Relaxed structures: C2/m NbAs2(20-1) on P42/mnm RuO2(110)

4 cells of NbAs2(20-1) on 5 of RuO2(110), with [010] along [1-11]; the film is strained by +3.7% and +1.5% in the plane and −1.0% along its normal. The learned potential PET-MAD placed the film on the substrate, for up to three pairs of terminations. DFT then relaxed up to 6 Å on each side of the interface, with the rest of the substrate held and the rest of the film rigid, and the same atoms of each slab alone.

The interface (48 As, 24 Nb, 80 O and 40 Ru atoms), relaxed in r2SCAN+rVV10:
192
Lattice="3.1103 6.3195 0 -12.441 6.3195 0 0 0 38.4" pbc="T T F"
O -0.004 0.005 6.663
O -9.335 6.324 6.663
O -6.225 6.324 6.663
O -3.115 6.324 6.663
O -0.004 6.324 6.663
O -1.554 1.961 7.787
O -7.773 4.363 7.786
O -4.663 4.363 7.786
O -1.553 4.363 7.786
O 1.558 4.363 7.786
Ru -10.888 6.321 7.755
Ru -7.778 6.321 7.755
Ru -4.668 6.321 7.755
Ru -1.557 6.321 7.755
Ru 1.553 6.32 7.755
O -10.885 8.28 7.787
O -7.775 8.28 7.787
O -4.664 8.28 7.787
O -1.554 8.28 7.787
O -7.773 10.682 7.786
Ru -6.218 3.162 7.932
Ru -3.108 3.162 7.932
Ru 0.002 3.162 7.932
Ru -9.329 9.482 7.932
Ru -6.218 9.482 7.932
O 0.002 0.001 9.045
O -9.329 6.321 9.045
O -6.219 6.321 9.045
O -3.109 6.321 9.045
O 0.002 6.321 9.045
O -3.111 3.159 9.801
O -0.001 3.159 9.801
O -9.332 9.479 9.801
O -6.222 9.479 9.801
O -3.111 9.479 9.801
Ru 0.001 0.002 10.985
O -1.554 1.221 11
Ru -4.666 3.16 11.015
Ru -1.555 3.16 11.015
Ru 1.555 3.16 11.015
O -7.774 5.1 11.001
O -4.664 5.1 11.001
O -1.553 5.1 11.001
O 1.557 5.1 11.001
Ru -9.329 6.322 10.985
Ru -6.219 6.322 10.985
Ru -3.109 6.322 10.985
Ru 0.001 6.322 10.985
O -10.885 7.54 11
O -7.774 7.54 11
O -4.664 7.54 11
O -1.554 7.54 11
Ru -7.776 9.48 11.015
Ru -4.666 9.48 11.015
O -7.774 11.42 11.001
O -6.22 3.16 12.234
O -3.11 3.16 12.234
O 0 3.16 12.234
O -9.331 9.479 12.234
O -6.221 9.479 12.234
O 0 0 12.935
O -9.331 6.319 12.935
O -6.221 6.319 12.935
O -3.11 6.319 12.935
O 0 6.319 12.935
Ru -6.234 9.471 14.146
Ru -3.111 9.475 14.142
O -1.538 1.926 14.185
Ru -3.106 3.16 14.152
Ru 0.001 3.163 14.181
O -7.788 4.381 14.151
O -4.67 4.387 14.153
O -1.561 4.394 14.168
O 1.542 4.395 14.166
Ru -10.896 6.313 14.192
Ru -7.786 6.307 14.164
Ru -4.65 6.316 14.164
Ru -1.543 6.322 14.195
Ru 1.551 6.321 14.2
O -10.889 8.24 14.186
O -7.785 8.241 14.165
O -4.662 8.245 14.152
O -1.539 8.244 14.16
Ru -9.347 9.477 14.166
O -7.798 10.705 14.161
O -6.219 6.312 15.34
O -9.345 6.295 15.403
O -3.085 6.316 15.406
O 0.004 6.301 15.431
O -9.33 12.605 15.435
O -3.105 9.447 16.045
O -3.098 3.166 16.07
O 0.021 3.248 16.131
O -9.367 9.503 16.106
O -6.257 9.495 16.05
O -7.728 5.033 17.232
O -4.672 5.046 17.232
Ru -6.201 6.288 17.212
O -7.749 7.513 17.248
Ru -4.673 9.449 17.213
O -1.495 1.32 17.314
Ru -4.667 3.134 17.25
Ru -1.573 3.238 17.286
Ru -9.288 6.293 17.332
O -4.686 7.545 17.256
O -10.845 7.568 17.313
Ru -7.816 9.437 17.271
O -1.529 5.155 17.442
Ru -3.132 6.319 17.361
Ru -12.393 6.374 17.393
Ru 0.072 6.39 17.428
O -1.564 7.555 17.392
Ru -10.865 9.509 17.352
O 1.626 5.125 17.5
O -7.764 11.376 17.493
O -6.228 9.345 18.454
O -3.131 9.462 18.493
O -3.194 3.249 18.596
O -0.1 3.351 18.648
O -9.287 9.123 18.637
As -8.216 5.809 19.917
As -4.381 5.955 19.896
As 0.363 7.11 19.915
As -11.783 7.327 19.977
As -0.866 4.064 20.152
As -6.557 9.042 20.173
As -2.983 9.147 20.26
Nb -9.149 8.325 20.548
As -10.03 10.793 20.536
Nb -3.489 3.425 20.562
Nb -2.056 6.577 20.774
Nb -7.475 11.438 20.824
Nb -6.521 6.907 21.743
Nb -1.104 2.088 21.834
Nb -4.901 10.128 21.828
Nb 0.478 5.345 21.953
As -5.44 4.477 22.35
As -3.964 7.529 22.386
As -10.979 9.09 22.394
As -9.326 12.407 22.422
As -2.084 4.625 22.608
As -9.002 6.237 22.624
As -0.52 7.799 22.631
As -7.512 9.377 22.648
As -1.342 2.298 24.545
As -6.788 7.053 24.513
As -5.219 10.213 24.534
As 0.219 5.461 24.586
As -4.865 4.08 24.762
As -3.31 7.24 24.762
As -10.308 8.82 24.762
As -8.753 11.979 24.762
Nb -2.322 4.773 25.344
Nb -9.32 6.353 25.344
Nb -0.766 7.933 25.344
Nb -7.764 9.513 25.344
Nb 0.235 3.478 26.424
Nb -6.763 5.058 26.424
Nb 1.79 6.638 26.424
Nb -5.208 8.218 26.424
As -4.222 5.747 27.005
As -11.22 7.327 27.005
As -2.667 8.907 27.005
As -9.665 10.486 27.005
As -2.333 2.807 27.234
As -0.778 5.967 27.234
As -7.776 7.546 27.234
As -6.221 10.706 27.234
As 0.022 3.604 29.115
As -6.976 5.184 29.115
As 1.577 6.764 29.115
As -5.421 8.344 29.115
As -3.547 5.405 29.37
As -10.545 6.985 29.37
As -1.992 8.565 29.37
As -8.99 10.145 29.37
Nb -2.553 2.935 29.933
Nb -0.998 6.095 29.933
Nb -7.996 7.675 29.933
Nb -6.441 10.835 29.933
Nb 0.017 1.638 30.983
Nb 1.572 4.798 30.983
Nb -5.426 6.377 30.983
Nb -3.871 9.537 30.983
As -4.494 3.952 31.538
As -2.939 7.112 31.538
As -9.937 8.692 31.538
As -8.382 11.851 31.538
As -0.891 4.065 31.753
As -7.889 5.645 31.753
As 0.664 7.224 31.753
As -6.334 8.804 31.753

The strained slab of C2/m NbAs2(20-1) alone (48 As and 24 Nb atoms), relaxed in r2SCAN+rVV10:
72
Lattice="3.1103 6.3195 0 -12.441 6.3195 0 0 0 25.6" pbc="T T F"
As -1.13 4.127 6.881
As -8.127 5.707 6.881
As 0.426 7.287 6.881
As -6.573 8.867 6.881
As -4.536 5.831 7.101
As -11.534 7.41 7.1
As -2.981 8.991 7.1
As -9.979 10.57 7.102
Nb -3.586 3.393 7.715
Nb -2.031 6.553 7.715
Nb -9.029 8.132 7.715
Nb -7.474 11.292 7.715
Nb -1.071 2.123 8.749
Nb 0.484 5.284 8.749
Nb -6.514 6.863 8.749
Nb -4.958 10.023 8.749
As -5.506 4.379 9.269
As -3.951 7.539 9.269
As -10.949 9.118 9.269
As -9.394 12.279 9.269
As -2.032 4.58 9.563
As -9.03 6.16 9.563
As -0.477 7.74 9.563
As -7.474 9.319 9.563
As -1.312 2.255 11.457
As 0.244 5.415 11.457
As -6.755 6.995 11.457
As -5.199 10.155 11.457
As -4.841 4.035 11.685
As -3.286 7.195 11.685
As -10.284 8.774 11.685
As -8.729 11.934 11.685
Nb -2.298 4.728 12.266
Nb -9.296 6.308 12.266
Nb -0.743 7.888 12.266
Nb -7.741 9.467 12.266
Nb 0.258 3.433 13.347
Nb -6.74 5.013 13.347
Nb 1.814 6.593 13.347
Nb -5.184 8.173 13.347
As -4.199 5.702 13.927
As -11.197 7.281 13.927
As -2.644 8.861 13.927
As -9.642 10.441 13.927
As -2.309 2.761 14.157
As -0.754 5.921 14.157
As -7.752 7.501 14.157
As -6.197 10.661 14.157
As 0.046 3.559 16.037
As -6.952 5.139 16.037
As 1.601 6.718 16.037
As -5.397 8.298 16.037
As -3.523 5.36 16.293
As -10.521 6.94 16.293
As -1.968 8.519 16.293
As -8.966 10.099 16.293
Nb -2.53 2.89 16.855
Nb -0.974 6.05 16.855
Nb -7.972 7.63 16.855
Nb -6.417 10.789 16.855
Nb 0.04 1.592 17.906
Nb 1.595 4.752 17.906
Nb -5.403 6.332 17.906
Nb -3.848 9.492 17.906
As -4.47 3.907 18.46
As -2.915 7.067 18.46
As -9.913 8.646 18.46
As -8.358 11.806 18.46
As -0.868 4.019 18.676
As -7.866 5.599 18.676
As 0.687 7.179 18.676
As -6.311 8.759 18.676
